Relaxed point defects in GeSc2Te4 (C2/m)

Each is one defect in a periodic cell, named by the atoms that it adds and removes. Nearby atoms may have rearranged, and its site needn't be the most stable one. Unless it was free, the lattice is the bulk crystal's, which may come from another functional.

One Te vacancy (Ge8Sc16Te31, charge +2), relaxed in r2SCAN:
55
Lattice="1.2626 8.3261 -7.0894 1.2626 -8.3261 -7.0894 -14.2026 0 0.0082" pbc="T T T"
Te -6.606 -0.004 -13.265
Sc -1.391 -0.002 -12.367
Te -3.205 -2.097 -11.558
Te -3.204 2.09 -11.559
Te -0.096 -4.19 -9.75
Te -0.095 4.19 -9.751
Te -7.346 -2 -9.727
Te -0.096 0 -9.732
Te -7.347 1.998 -9.727
Sc -9.097 -4.138 -8.914
Sc -1.902 -2.11 -8.942
Sc -1.901 2.107 -8.942
Sc -9.1 4.133 -8.913
Sc -9.024 -0.002 -8.548
Te -3.921 -4.171 -7.974
Te -3.89 -0.002 -8.017
Te -3.921 4.165 -7.976
Te -11.007 -2.046 -7.912
Te -11.007 2.04 -7.911
Te -10.993 -6.257 -7.833
Te -10.996 6.251 -7.83
Ge -5.796 -6.237 -7.096
Ge 1.225 -4.175 -7.115
Ge -5.74 -2.025 -7.105
Ge 1.225 -0.002 -7.077
Ge -5.734 2.024 -7.103
Ge 1.223 4.174 -7.116
Ge -5.801 6.24 -7.093
Te -0.68 -6.247 -6.257
Te -7.738 -4.071 -6.269
Te -0.697 -2.089 -6.272
Te -0.697 2.084 -6.27
Te -7.737 4.064 -6.271
Te -0.68 6.241 -6.257
Te -7.724 -0.003 -6.061
Sc -9.502 -6.008 -5.359
Sc -2.649 -0.002 -5.375
Sc -9.501 6 -5.359
Sc -2.652 -4.158 -5.315
Sc -2.653 4.155 -5.317
Sc -9.772 -2.069 -5.208
Sc -9.772 2.063 -5.208
Te -11.564 -4.238 -4.466
Te -4.456 -2.072 -4.485
Te -4.455 2.064 -4.485
Te -11.564 4.228 -4.464
Te -11.607 -0.004 -4.405
Te -1.377 0.001 -2.667
Te -8.522 -2.102 -2.597
Te -8.52 2.099 -2.597
Sc -3.206 -2.098 -1.806
Sc -10.336 -0.003 -1.77
Sc -3.206 2.094 -1.805
Te -5.168 -0.003 -0.853
Ge -0.148 0.002 -0.247

One Te vacancy (Ge8Sc16Te31, charge -2, atomic moments summing to 1.1 μB), relaxed in r2SCAN:
55
Lattice="1.2626 8.3261 -7.0894 1.2626 -8.3261 -7.0894 -14.2026 0 0.0082" pbc="T T T"
Ge -6.641 -0.117 -13.404
Sc -1.378 -0.04 -12.374
Sc -8.406 2.058 -12.396
Te -10.214 -0.039 -11.577
Te -3.152 2.057 -11.556
Te -3.151 -2.11 -11.537
Te -0.061 -4.224 -9.736
Te -7.173 -2.098 -9.743
Te -0.057 -0.014 -9.739
Te -7.174 2.046 -9.747
Te -0.099 4.161 -9.733
Sc -9.01 -4.171 -8.914
Sc -1.904 -2.129 -8.941
Sc -9.007 -0.034 -8.901
Sc -1.928 2.066 -8.899
Sc -8.978 4.16 -8.912
Sc -1.966 6.219 -8.873
Te -3.808 -4.165 -7.955
Te -10.967 2.049 -7.97
Te -10.967 6.213 -7.956
Te -10.935 -6.289 -7.942
Te -10.946 -2.11 -7.936
Te -3.836 -0.03 -7.934
Te -3.82 4.118 -7.945
Ge 1.275 0.005 -7.153
Ge -6.124 -6.728 -7.059
Ge -12.918 -4.181 -7.099
Ge -5.741 -2.19 -7.116
Ge -5.761 2.16 -7.089
Ge -12.914 4.154 -7.124
Ge -12.913 8.302 -7.097
Te -7.74 -4.212 -6.27
Te -7.745 -0.037 -6.267
Te -7.767 4.118 -6.259
Te -0.629 6.218 -6.255
Te -0.617 -6.266 -6.236
Te -0.614 -2.109 -6.247
Te -0.62 2.046 -6.247
Sc -2.598 -4.19 -5.315
Sc -2.574 -0.027 -5.305
Sc -9.662 2.057 -5.338
Sc -2.625 4.169 -5.292
Sc -9.646 6.196 -5.328
Sc -9.665 -2.11 -5.244
Te -11.511 -4.213 -4.468
Te -4.407 -2.109 -4.486
Te -11.53 -0.028 -4.493
Te -4.402 2.051 -4.478
Te -11.507 4.119 -4.474
Te -8.457 -2.082 -2.612
Te -1.373 -0.036 -2.623
Te -8.45 2.054 -2.629
Sc -10.288 -0.031 -1.892
Sc -3.207 2.043 -1.771
Te -5.088 -0.019 -0.847

One Te vacancy (Ge8Sc16Te31, charge +1, atomic moments summing to 0.5 μB), loosely relaxed in r2SCAN:
55
Lattice="1.2626 8.3261 -7.0894 1.2626 -8.3261 -7.0894 -14.2026 0 0.0082" pbc="T T T"
Te -6.545 -0.005 -13.293
Sc -1.397 -0.003 -12.366
Te -3.198 -2.101 -11.563
Te -3.2 2.092 -11.564
Te -0.102 -4.178 -9.738
Te -7.3 -2.037 -9.71
Te -0.093 0.003 -9.748
Te -7.297 2.043 -9.708
Te -0.105 4.179 -9.741
Sc -9.077 -4.139 -8.888
Sc -1.909 -2.092 -8.949
Sc -1.911 2.089 -8.946
Sc -9.078 4.139 -8.887
Sc -9.042 -0.001 -8.737
Te -3.901 -4.161 -7.966
Te -11.018 -2.047 -7.974
Te -3.898 -0.004 -7.961
Te -11.016 2.042 -7.976
Te -3.899 4.163 -7.964
Te -10.997 -6.266 -7.864
Te -11.003 6.257 -7.862
Ge -5.848 -6.26 -7.128
Ge 1.257 -4.199 -7.09
Ge -5.768 -2.077 -7.087
Ge -12.942 -0.002 -7.055
Ge -5.762 2.073 -7.097
Ge 1.252 4.194 -7.091
Ge -5.85 6.257 -7.126
Te -0.698 -2.086 -6.27
Te -0.697 2.076 -6.266
Te -0.685 -6.244 -6.241
Te -7.787 -4.139 -6.224
Te -7.781 0.001 -6.177
Te -7.783 4.133 -6.227
Te -0.682 6.239 -6.241
Sc -9.592 -6.15 -5.3
Sc -2.639 -4.162 -5.304
Sc -9.777 -2.083 -5.26
Sc -2.615 -0.004 -5.329
Sc -9.774 2.078 -5.262
Sc -2.638 4.155 -5.301
Sc -9.594 6.141 -5.302
Te -4.433 -2.072 -4.471
Te -4.434 2.063 -4.472
Te -11.56 -4.262 -4.445
Te -11.587 -0.002 -4.419
Te -11.56 4.243 -4.447
Te -8.533 -2.095 -2.621
Te -1.344 0 -2.591
Te -8.536 2.096 -2.621
Sc -3.198 -2.102 -1.806
Sc -10.325 -0.004 -1.77
Sc -3.2 2.099 -1.808
Te -5.155 0 -0.867
Ge -0.075 0.002 -0.169

One Te vacancy (Ge8Sc16Te31, charge -1, atomic moments summing to 0.6 μB), relaxed in r2SCAN:
55
Lattice="1.2626 8.3261 -7.0894 1.2626 -8.3261 -7.0894 -14.2026 0 0.0082" pbc="T T T"
Ge -11.669 -0.007 -14.162
Sc -1.39 -0.03 -12.362
Te -3.16 -2.11 -11.551
Te -10.056 -0.01 -11.634
Te -3.174 2.042 -11.56
Te -0.061 -0.023 -9.752
Te -0.025 -4.192 -9.743
Te -7.169 -2.08 -9.749
Te -7.179 2.1 -9.73
Te -0.08 4.133 -9.746
Sc -1.898 -6.231 -8.867
Sc -9.014 -4.132 -8.868
Sc -1.918 -2.129 -8.946
Sc -8.997 -0.013 -8.898
Sc -1.937 2.055 -8.916
Sc -1.923 6.182 -8.912
Sc -9.037 4.127 -8.8
Te -3.815 -4.173 -7.965
Te -10.981 2.039 -7.959
Te -3.824 4.118 -7.956
Te -10.916 -6.233 -7.854
Te -10.944 -2.071 -7.905
Te -3.846 -0.041 -7.934
Te -11.012 6.203 -7.943
Ge -6.037 -7.006 -7.21
Ge 1.216 0.004 -7.186
Ge 1.218 -4.128 -7.123
Ge -5.744 -2.183 -7.136
Ge -5.701 2.158 -7.082
Ge 1.26 4.179 -7.13
Ge -7.526 7.534 -6.896
Te -0.642 -2.097 -6.252
Te -0.644 2.047 -6.251
Te -0.637 6.23 -6.264
Te -0.61 -6.247 -6.223
Te -7.785 -4.154 -6.189
Te -7.741 -0.041 -6.239
Te -7.753 4.027 -6.187
Sc -9.601 6.124 -5.361
Sc -2.635 -4.203 -5.314
Sc -9.658 -2.028 -5.255
Sc -2.586 -0.016 -5.294
Sc -9.684 2.043 -5.321
Sc -2.633 4.169 -5.305
Sc -9.783 -5.994 -5.176
Te -4.417 -2.105 -4.481
Te -11.58 -0.023 -4.515
Te -4.408 2.061 -4.467
Te -11.495 4.131 -4.458
Te -11.578 -4.056 -4.37
Te -1.362 -0.028 -2.618
Te -8.495 2.07 -2.602
Te -8.447 -2.007 -2.296
Sc -10.458 0.061 -1.943
Te -5.019 0.002 -0.892

One Te vacancy (Ge8Sc16Te31, charge -3, atomic moments summing to 0.6 μB), relaxed in r2SCAN:
55
Lattice="1.2626 8.3261 -7.0894 1.2626 -8.3261 -7.0894 -14.2026 0 0.0082" pbc="T T T"
Ge -6.747 -0.041 -13.436
Sc -1.374 -0.044 -12.37
Sc -8.339 1.997 -12.408
Te -10.24 -0.028 -11.561
Te -3.146 2.055 -11.55
Te -3.143 -2.122 -11.533
Te -0.062 -4.233 -9.723
Te -7.177 -2.094 -9.741
Te -0.061 -0.02 -9.738
Te -7.174 2.046 -9.707
Te -0.107 4.161 -9.728
Sc -9.009 -4.176 -8.946
Sc -1.902 -2.13 -8.936
Sc -9.01 -0.037 -8.891
Sc -1.928 2.055 -8.904
Sc -8.969 4.16 -8.921
Te -10.951 -2.124 -7.95
Te -10.972 2.044 -7.976
Te -10.986 6.205 -7.983
Te -10.925 -6.293 -7.945
Te -3.801 -4.163 -7.946
Te -3.834 -0.034 -7.93
Te -3.811 4.11 -7.928
Ge -12.895 -4.206 -7.071
Ge -5.759 -2.179 -7.148
Ge -12.9 -0.002 -7.082
Ge -5.797 2.198 -7.104
Ge -12.896 4.16 -7.129
Ge -12.884 8.296 -7.088
Ge -6.27 -6.708 -7.001
Te -7.741 -4.205 -6.296
Te -7.755 -0.043 -6.265
Te -7.772 4.13 -6.262
Te -0.623 6.212 -6.252
Te -0.619 -6.271 -6.234
Te -0.612 -2.118 -6.243
Te -0.619 2.038 -6.245
Sc -9.608 6.302 -5.384
Sc -2.597 -4.195 -5.305
Sc -9.691 -2.117 -5.252
Sc -2.571 -0.034 -5.302
Sc -9.674 2.065 -5.333
Sc -2.607 4.157 -5.273
Te -11.498 -4.24 -4.471
Te -4.406 -2.113 -4.485
Te -11.531 -0.028 -4.491
Te -4.394 2.045 -4.472
Te -11.479 4.168 -4.505
Te -8.433 -2.13 -2.68
Te -8.438 2.074 -2.668
Te -1.368 -0.036 -2.625
Sc -3.239 -2.087 -1.778
Sc -10.206 -0.059 -1.835
Sc -3.219 2.029 -1.766
Te -5.088 -0.025 -0.839

One Sc vacancy (Ge8Sc15Te32, charge -3), relaxed in r2SCAN:
55
Lattice="1.2626 8.3261 -7.0894 1.2626 -8.3261 -7.0894 -14.2026 0 0.0082" pbc="T T T"
Ge -11.543 0.002 -13.94
Te -6.523 0 -13.308
Sc -1.348 0 -12.411
Sc -8.494 -2.057 -12.312
Sc -8.492 2.059 -12.315
Te -3.193 -2.075 -11.544
Te -10.313 0.001 -11.507
Te -3.192 2.074 -11.544
Te -7.228 -2.129 -9.754
Te -7.222 2.143 -9.758
Te -0.134 -4.152 -9.706
Te -0.149 0.003 -9.71
Te -0.133 4.156 -9.707
Sc -9.002 -4.133 -8.895
Sc -1.971 -2.089 -8.889
Sc -1.971 2.091 -8.888
Sc -9.001 4.14 -8.898
Te -10.979 -6.241 -7.906
Te -3.892 -4.184 -7.93
Te -11.004 -2.104 -7.916
Te -3.901 0 -7.945
Te -11.002 2.108 -7.915
Te -3.892 4.184 -7.929
Te -10.977 6.244 -7.907
Ge -6.016 -2.005 -7.242
Ge -12.828 0.005 -7.152
Ge -6.015 2.005 -7.243
Ge -5.839 -6.221 -7.106
Ge -12.824 -4.013 -7.094
Ge -12.824 4.021 -7.095
Ge -5.841 6.223 -7.106
Te -0.727 -6.273 -6.262
Te -0.694 -2.083 -6.259
Te -0.694 2.086 -6.258
Te -0.728 6.274 -6.26
Te -7.772 -4.143 -6.24
Te -7.772 4.145 -6.242
Te -7.736 0.001 -6.117
Sc -2.606 -4.197 -5.287
Sc -9.693 -2.044 -5.305
Sc -2.652 0 -5.255
Sc -9.691 2.046 -5.302
Sc -2.607 4.198 -5.286
Te -4.432 -2.116 -4.477
Te -11.542 0 -4.457
Te -4.434 2.112 -4.476
Te -11.534 -4.136 -4.45
Te -11.535 4.133 -4.447
Te -1.413 0.003 -2.663
Te -8.486 -2.057 -2.598
Te -8.487 2.067 -2.596
Sc -3.226 -2.068 -1.84
Sc -10.316 0.002 -1.763
Sc -3.227 2.069 -1.841
Te -5.2 0 -0.86

One Sc vacancy (Ge8Sc15Te32, charge -2, atomic moments summing to 0.6 μB), relaxed in r2SCAN:
55
Lattice="1.2626 8.3261 -7.0894 1.2626 -8.3261 -7.0894 -14.2026 0 0.0082" pbc="T T T"
Ge -11.554 -0.007 -13.919
Te -6.522 0.004 -13.331
Sc -8.49 -2.055 -12.369
Sc -1.351 0.003 -12.405
Sc -8.475 2.06 -12.356
Te -3.2 -2.078 -11.547
Te -10.288 0.004 -11.492
Te -3.201 2.081 -11.546
Te -0.135 -4.158 -9.706
Te -7.23 -2.129 -9.738
Te -0.143 0.001 -9.712
Te -7.239 2.121 -9.73
Te -0.136 4.16 -9.705
Sc -9.052 -4.145 -8.875
Sc -1.967 -2.083 -8.89
Sc -1.966 2.084 -8.893
Sc -9.037 4.144 -8.883
Te -10.995 -6.251 -7.923
Te -3.896 -4.172 -7.933
Te -10.998 -2.108 -7.931
Te -3.901 0.002 -7.937
Te -11.001 2.106 -7.925
Te -3.893 4.177 -7.925
Te -10.999 6.252 -7.933
Ge -5.983 -1.993 -7.173
Ge -5.984 2.001 -7.191
Ge -5.823 -6.215 -7.108
Ge -12.82 -4.015 -7.096
Ge -12.862 0.011 -7.138
Ge -12.825 4.007 -7.099
Ge -5.82 6.216 -7.112
Te -0.728 -6.267 -6.264
Te -0.679 -2.082 -6.261
Te -0.68 2.079 -6.26
Te -0.728 6.28 -6.263
Te -7.78 -4.152 -6.232
Te -7.784 4.161 -6.233
Te -7.724 0.004 -6.098
Sc -2.605 -4.201 -5.288
Sc -9.693 -2.046 -5.313
Sc -2.648 -0.002 -5.25
Sc -9.7 2.053 -5.312
Sc -2.602 4.203 -5.283
Te -11.532 -4.14 -4.46
Te -4.432 -2.112 -4.476
Te -11.541 0 -4.463
Te -4.431 2.112 -4.479
Te -11.535 4.142 -4.459
Te -1.404 0.002 -2.662
Te -8.484 -2.071 -2.609
Te -8.486 2.083 -2.609
Sc -3.221 -2.061 -1.839
Sc -10.317 0.004 -1.779
Sc -3.221 2.063 -1.841
Te -5.206 0.003 -0.857

One Ge vacancy (Ge7Sc16Te32, charge -2), relaxed in r2SCAN:
55
Lattice="1.2626 8.3261 -7.0894 1.2626 -8.3261 -7.0894 -14.2026 0 0.0082" pbc="T T T"
Te -6.515 -0.004 -13.339
Sc -8.503 -2.053 -12.359
Sc -1.321 -0.004 -12.402
Sc -8.505 2.046 -12.359
Te -3.181 -2.071 -11.565
Te -3.179 2.059 -11.564
Te -10.294 -0.005 -11.522
Te -0.134 -4.161 -9.724
Te -7.212 -2.108 -9.718
Te -0.129 -0.004 -9.715
Te -7.214 2.107 -9.718
Te -0.133 4.155 -9.721
Sc -9.074 -4.191 -8.861
Sc -1.958 -2.079 -8.897
Sc -9.038 -0.003 -8.943
Sc -1.958 2.07 -8.895
Sc -9.077 4.187 -8.863
Te -3.914 -4.167 -7.956
Te -3.912 4.155 -7.959
Te -10.963 -6.235 -7.926
Te -10.987 -2.081 -7.923
Te -3.903 -0.004 -7.945
Te -10.988 2.073 -7.922
Te -10.964 6.23 -7.926
Ge -5.84 -6.246 -7.096
Ge 1.258 -4.287 -7.092
Ge -5.838 -2.107 -7.094
Ge 1.264 -0.001 -7.092
Ge -5.842 2.1 -7.095
Ge 1.261 4.287 -7.088
Ge -5.839 6.241 -7.096
Te -0.716 -6.238 -6.261
Te -0.69 -2.083 -6.267
Te -0.692 2.075 -6.264
Te -0.717 6.229 -6.257
Te -7.764 -4.163 -6.226
Te -7.777 -0.003 -6.244
Te -7.765 4.158 -6.228
Sc -2.602 -4.194 -5.319
Sc -9.722 -2.077 -5.292
Sc -9.722 2.072 -5.293
Sc -2.607 4.183 -5.321
Sc -2.643 -0.006 -5.248
Te -11.546 -4.163 -4.463
Te -4.466 -2.115 -4.468
Te -11.55 -0.004 -4.469
Te -4.467 2.098 -4.468
Te -11.544 4.154 -4.46
Te -1.386 -0.002 -2.671
Te -8.503 -2.063 -2.621
Te -8.501 2.062 -2.622
Sc -3.172 -2.053 -1.828
Sc -10.362 0 -1.779
Sc -3.176 2.046 -1.829
Te -5.165 -0.004 -0.85

One interstitial Te atom (Ge8Sc16Te33, charge -2), loosely relaxed in r2SCAN:
57
Lattice="1.2626 8.3261 -7.0894 1.2626 -8.3261 -7.0894 -14.2026 0 0.0082" pbc="T T T"
Ge -11.764 0.313 -13.474
Te -6.506 0.002 -13.325
Sc -1.489 -0.033 -12.394
Sc -8.883 2.086 -12.236
Te -3.243 -2.12 -11.557
Te -9.966 -0.56 -11.498
Te -11.745 2.079 -11.472
Te -3.267 2.082 -11.53
Te -0.162 -4.191 -9.831
Te -0.153 -0.025 -9.756
Te -7.256 2.086 -9.847
Te -0.152 4.193 -9.758
Te -7.157 -2.13 -9.708
Sc -1.921 -2.131 -8.961
Sc -8.991 -0.017 -8.853
Sc -1.939 2.082 -8.908
Sc -8.993 4.178 -8.855
Sc -9.054 -4.156 -8.841
Te -3.966 -4.155 -8.02
Te -3.84 -0.044 -8.023
Te -3.834 4.206 -8.019
Te -11 -6.244 -7.921
Te -10.884 -2.018 -7.919
Te -10.938 2.08 -7.879
Te -10.88 6.183 -7.917
Ge -5.679 2.084 -7.359
Ge -5.863 -2.249 -7.207
Ge -5.864 6.419 -7.209
Ge -5.854 -6.241 -7.082
Ge -12.914 -0.047 -7.063
Ge -12.909 4.213 -7.064
Te -1.236 -6.247 -6.641
Ge -13.023 -4.492 -6.39
Te -0.715 -2.103 -6.275
Te -7.609 0.143 -6.281
Te -0.661 2.083 -6.291
Te -7.609 4.024 -6.285
Te -0.718 6.268 -6.275
Te -7.771 -4.158 -6.231
Sc -9.438 -1.799 -5.398
Sc -9.43 5.968 -5.398
Sc -2.749 -4.13 -5.308
Sc -2.619 -0.045 -5.341
Sc -9.629 2.086 -5.279
Sc -2.618 4.206 -5.338
Te -4.514 2.08 -4.713
Te -4.504 -2.049 -4.466
Te -11.479 0.09 -4.477
Te -11.475 4.085 -4.474
Te -11.238 -3.599 -4.409
Te -1.428 0.034 -2.744
Te -8.425 -2.027 -2.621
Te -8.491 2.087 -2.583
Sc -3.343 2.084 -2.194
Sc -3.182 -2.03 -1.874
Sc -10.319 -0.001 -1.756
Te -5.228 -0.006 -0.929

One interstitial Te atom (Ge8Sc16Te33, charge -1, atomic moments summing to 0.6 μB), relaxed in r2SCAN:
57
Lattice="1.2626 8.3261 -7.0894 1.2626 -8.3261 -7.0894 -14.2026 0 0.0082" pbc="T T T"
Ge -11.755 0.307 -13.695
Te -6.528 0.011 -13.323
Sc -1.457 -0.045 -12.378
Sc -8.811 2.091 -12.258
Te -3.225 -2.115 -11.563
Te -11.551 2.099 -11.504
Te -3.229 2.08 -11.537
Te -10.125 -0.573 -11.429
Te -0.15 -4.192 -9.808
Te -0.117 -0.012 -9.767
Te -7.278 2.08 -9.82
Te -0.122 4.184 -9.763
Te -7.167 -2.111 -9.706
Sc -1.916 -2.113 -8.966
Sc -9.044 -4.144 -8.861
Sc -1.921 2.083 -8.924
Sc -9.009 -0.027 -8.821
Sc -9.005 4.185 -8.819
Te -3.946 -4.154 -7.993
Te -3.844 -0.036 -8.013
Te -3.838 4.198 -8.012
Te -11.012 -6.249 -7.938
Te -10.922 -2.06 -7.902
Te -10.941 2.081 -7.886
Te -10.916 6.223 -7.898
Ge -5.696 2.084 -7.337
Ge -5.854 -2.219 -7.197
Ge -5.858 6.391 -7.198
Ge -5.846 -6.243 -7.09
Ge -12.914 -0.038 -7.061
Ge -12.909 4.206 -7.058
Te -1.15 -6.241 -6.63
Ge 1.172 -4.48 -6.645
Te -0.697 -2.099 -6.291
Te -0.66 2.082 -6.293
Te -0.698 6.265 -6.288
Te -7.797 -4.17 -6.227
Te -7.645 0.105 -6.248
Te -7.638 4.058 -6.248
Sc -9.493 -1.878 -5.384
Sc -9.481 6.037 -5.381
Sc -2.721 -4.117 -5.291
Sc -2.607 -0.035 -5.334
Sc -9.632 2.083 -5.276
Sc -2.604 4.198 -5.335
Te -4.51 2.081 -4.694
Te -4.488 -2.053 -4.469
Te -11.491 0.084 -4.47
Te -11.487 4.084 -4.467
Te -11.413 -3.579 -4.325
Te -1.415 0.036 -2.72
Te -8.43 -2.053 -2.62
Te -8.491 2.083 -2.577
Sc -3.347 2.083 -2.175
Sc -3.177 -2.045 -1.875
Sc -10.306 -0.021 -1.777
Te -5.206 -0.006 -0.901

One interstitial Sc atom (Ge8Sc17Te32, charge +3), loosely relaxed in r2SCAN:
57
Lattice="1.2626 8.3261 -7.0894 1.2626 -8.3261 -7.0894 -14.2026 0 0.0082" pbc="T T T"
Te -6.56 -0.001 -13.372
Sc -1.384 -0.045 -12.365
Sc -8.533 2.071 -12.385
Te -10.324 -0.006 -11.553
Te -3.24 -2.093 -11.537
Te -3.307 2.097 -11.546
Te -0.168 -4.162 -9.713
Te -7.272 -2.091 -9.737
Te -0.183 0 -9.722
Te -7.2 2.106 -9.734
Te -0.184 4.164 -9.727
Sc -9.139 -4.162 -8.958
Sc -1.995 -2.088 -8.864
Sc -9.122 -0.043 -8.91
Sc -1.976 2.071 -8.888
Sc -9.117 4.163 -8.895
Te -11.04 2.081 -7.963
Te -3.984 4.162 -7.975
Te -11.039 6.245 -7.962
Te -11.03 -6.243 -7.929
Te -3.945 -4.163 -7.932
Te -11.031 -2.084 -7.932
Te -3.948 -0.002 -7.903
Ge -5.867 -6.303 -7.27
Ge -5.866 -2.023 -7.269
Ge 1.248 4.161 -7.153
Ge 1.176 -4.163 -7.058
Ge 1.227 -0.001 -7.095
Ge -5.907 2.026 -6.914
Ge -5.907 6.297 -6.914
Te -7.825 0.001 -6.283
Te -0.734 2.081 -6.257
Te -7.827 4.163 -6.258
Te -0.734 6.243 -6.259
Te -0.731 -6.242 -6.225
Te -7.791 -4.163 -6.21
Te -0.729 -2.084 -6.224
Sc -2.655 -4.164 -5.296
Sc -9.796 -2.073 -5.297
Sc -2.646 0.043 -5.276
Sc -9.776 2.09 -5.321
Sc -9.775 6.236 -5.321
Sc -2.633 4.162 -5.236
Te -11.587 -4.165 -4.461
Te -4.568 -2.102 -4.456
Te -11.586 0 -4.464
Te -11.602 4.163 -4.475
Te -4.503 2.087 -4.45
Sc -6.514 -4.164 -3.551
Te -8.465 -2.102 -2.645
Te -1.444 0.003 -2.634
Te -8.535 2.097 -2.647
Sc -3.239 -2.07 -1.8
Sc -10.384 0.044 -1.821
Sc -3.258 2.086 -1.776
Te -5.212 0.001 -0.814
Ge -0.036 0 -0.005

One interstitial Sc atom (Ge8Sc17Te32, charge +2, atomic moments summing to 0.7 μB), relaxed in r2SCAN:
57
Lattice="1.2626 8.3261 -7.0894 1.2626 -8.3261 -7.0894 -14.2026 0 0.0082" pbc="T T T"
Te -6.561 -0.003 -13.369
Sc -1.392 -0.009 -12.36
Sc -8.528 2.072 -12.385
Te -10.325 -0.005 -11.555
Te -3.235 -2.091 -11.539
Te -3.315 2.08 -11.536
Te -0.167 -4.161 -9.712
Te -7.274 -2.089 -9.736
Te -0.178 -0.002 -9.721
Te -7.19 2.084 -9.74
Te -0.185 4.164 -9.726
Sc -9.135 -4.163 -8.957
Sc -1.997 -2.087 -8.866
Sc -9.114 -0.008 -8.916
Sc -1.982 2.071 -8.89
Sc -9.08 4.162 -8.917
Te -11.04 2.084 -7.955
Te -3.977 4.161 -7.962
Te -11.039 6.241 -7.955
Te -11.026 -6.246 -7.928
Te -3.951 -4.164 -7.931
Te -11.026 -2.082 -7.93
Te -3.947 -0.004 -7.908
Ge -5.867 -6.302 -7.269
Ge -5.865 -2.024 -7.271
Ge 1.185 -4.162 -7.055
Ge 1.224 0 -7.096
Ge 1.242 4.161 -7.149
Ge -5.907 2.025 -6.914
Ge -5.906 6.298 -6.915
Te -7.825 0.002 -6.278
Te -0.742 2.08 -6.259
Te -7.823 4.162 -6.261
Te -0.742 6.245 -6.26
Te -0.73 -6.241 -6.232
Te -7.798 -4.163 -6.225
Te -0.729 -2.084 -6.233
Sc -2.69 -4.163 -5.276
Sc -9.79 -2.074 -5.296
Sc -2.656 0.007 -5.27
Sc -9.773 2.087 -5.32
Sc -9.773 6.237 -5.32
Sc -2.635 4.162 -5.233
Te -11.588 -4.165 -4.462
Te -11.59 0 -4.465
Te -11.602 4.161 -4.475
Te -4.58 -2.083 -4.448
Te -4.499 2.088 -4.449
Sc -6.517 -4.164 -3.55
Te -8.455 -2.082 -2.651
Te -1.442 0.004 -2.632
Te -8.536 2.092 -2.647
Sc -3.244 -2.071 -1.802
Sc -10.377 0.009 -1.827
Sc -3.259 2.087 -1.776
Te -5.21 0.003 -0.817
Ge -0.04 -0.001 -0.007

One interstitial Ge atom (Ge9Sc16Te32, charge +4), relaxed in r2SCAN:
57
Lattice="1.2626 8.3261 -7.0894 1.2626 -8.3261 -7.0894 -14.2026 0 0.0082" pbc="T T T"
Te -6.486 -0.041 -13.311
Sc -1.412 -0.073 -12.27
Sc -8.174 2.086 -12.348
Te -3.237 -2.143 -11.54
Te -10.285 -0.018 -11.487
Te -3.174 2.081 -11.521
Te -0.131 -4.172 -9.773
Te -7.267 -1.996 -9.717
Te -0.097 -0.022 -9.686
Te -7.174 2.088 -9.677
Te -0.099 4.19 -9.684
Sc -9.022 -4.081 -8.871
Sc -1.962 -2.088 -8.901
Sc -1.905 2.082 -8.917
Sc -9.026 0.084 -8.801
Sc -9.029 4.084 -8.809
Te -3.915 0.009 -7.981
Te -3.913 4.159 -7.976
Te -10.993 -6.243 -7.95
Te -3.86 -4.169 -7.872
Te -11.014 -2.016 -7.936
Te -11.013 2.082 -7.872
Te -11.018 6.183 -7.944
Ge 1.145 -3.764 -7.413
Ge 1.145 7.931 -7.416
Ge -5.803 -6.246 -7.08
Ge -5.776 -2.031 -7.095
Ge -5.777 2.086 -7.11
Ge -5.775 6.2 -7.096
Ge 1.239 0.08 -7.014
Ge 1.24 4.087 -7.011
Te -0.847 -6.245 -6.221
Te -7.749 -4.119 -6.222
Te -0.678 -2.057 -6.232
Te -7.759 0.011 -6.201
Te -0.695 2.082 -6.226
Te -7.757 4.154 -6.21
Te -0.676 6.223 -6.235
Ge -12.447 -6.255 -5.723
Sc -2.677 0.006 -5.354
Sc -2.674 4.158 -5.352
Sc -9.666 -2.025 -5.304
Sc -9.665 6.182 -5.312
Sc -2.674 -4.09 -5.183
Sc -9.72 2.08 -5.203
Te -4.504 -2.027 -4.452
Te -4.458 2.083 -4.473
Te -11.565 -4.146 -4.398
Te -11.553 -0.021 -4.415
Te -11.548 4.178 -4.416
Te -1.394 0.021 -2.682
Te -8.53 -2.161 -2.621
Te -8.532 2.085 -2.547
Sc -3.269 2.087 -1.872
Sc -3.224 -2.07 -1.814
Sc -10.286 -0.075 -1.78
Te -5.119 0.012 -0.781

One interstitial Ge atom (Ge9Sc16Te32, charge +2), relaxed in r2SCAN:
57
Lattice="1.2626 8.3261 -7.0894 1.2626 -8.3261 -7.0894 -14.2026 0 0.0082" pbc="T T T"
Te -6.56 -0.003 -13.366
Sc -1.388 -0.032 -12.369
Sc -8.538 2.067 -12.39
Te -10.334 -0.014 -11.55
Te -3.244 -2.089 -11.547
Te -3.274 2.101 -11.542
Te -0.168 -4.161 -9.714
Te -7.267 -2.085 -9.729
Te -0.169 -0.006 -9.723
Te -7.234 2.102 -9.735
Te -0.173 4.163 -9.716
Sc -9.121 -4.162 -8.948
Sc -1.994 -2.086 -8.881
Sc -9.118 -0.029 -8.903
Sc -1.968 2.068 -8.882
Sc -9.115 4.162 -8.898
Te -11.042 2.081 -7.95
Te -11.04 6.244 -7.951
Te -11.041 -6.238 -7.949
Te -3.946 -4.163 -7.932
Te -11.04 -2.088 -7.949
Te -3.942 -0.002 -7.91
Te -3.958 4.163 -7.943
Ge -5.869 -6.281 -7.207
Ge -5.87 -2.05 -7.214
Ge 1.224 -8.321 -7.091
Ge 1.202 -4.16 -7.068
Ge 1.222 0 -7.093
Ge 1.234 4.166 -7.123
Ge -5.895 2.052 -6.985
Ge -5.896 6.268 -6.984
Te -7.827 -0.001 -6.276
Te -7.823 4.161 -6.256
Te -0.724 -6.245 -6.239
Te -7.804 -4.164 -6.233
Te -0.725 -2.082 -6.238
Te -0.724 2.086 -6.237
Te -0.723 6.239 -6.236
Sc -2.652 -4.165 -5.291
Sc -9.8 -2.07 -5.301
Sc -2.651 0.032 -5.279
Sc -9.773 2.083 -5.308
Sc -9.773 6.24 -5.31
Sc -2.65 4.163 -5.237
Te -11.595 -4.166 -4.472
Te -11.596 0.007 -4.461
Te -4.507 2.084 -4.458
Te -11.596 4.161 -4.472
Te -4.535 -2.109 -4.45
Ge -6.51 -4.157 -3.561
Te -8.494 -2.098 -2.644
Te -1.43 0.008 -2.633
Te -8.528 2.092 -2.638
Sc -3.227 -2.07 -1.792
Sc -10.38 0.034 -1.815
Sc -3.257 2.084 -1.793
Te -5.206 -0.001 -0.822
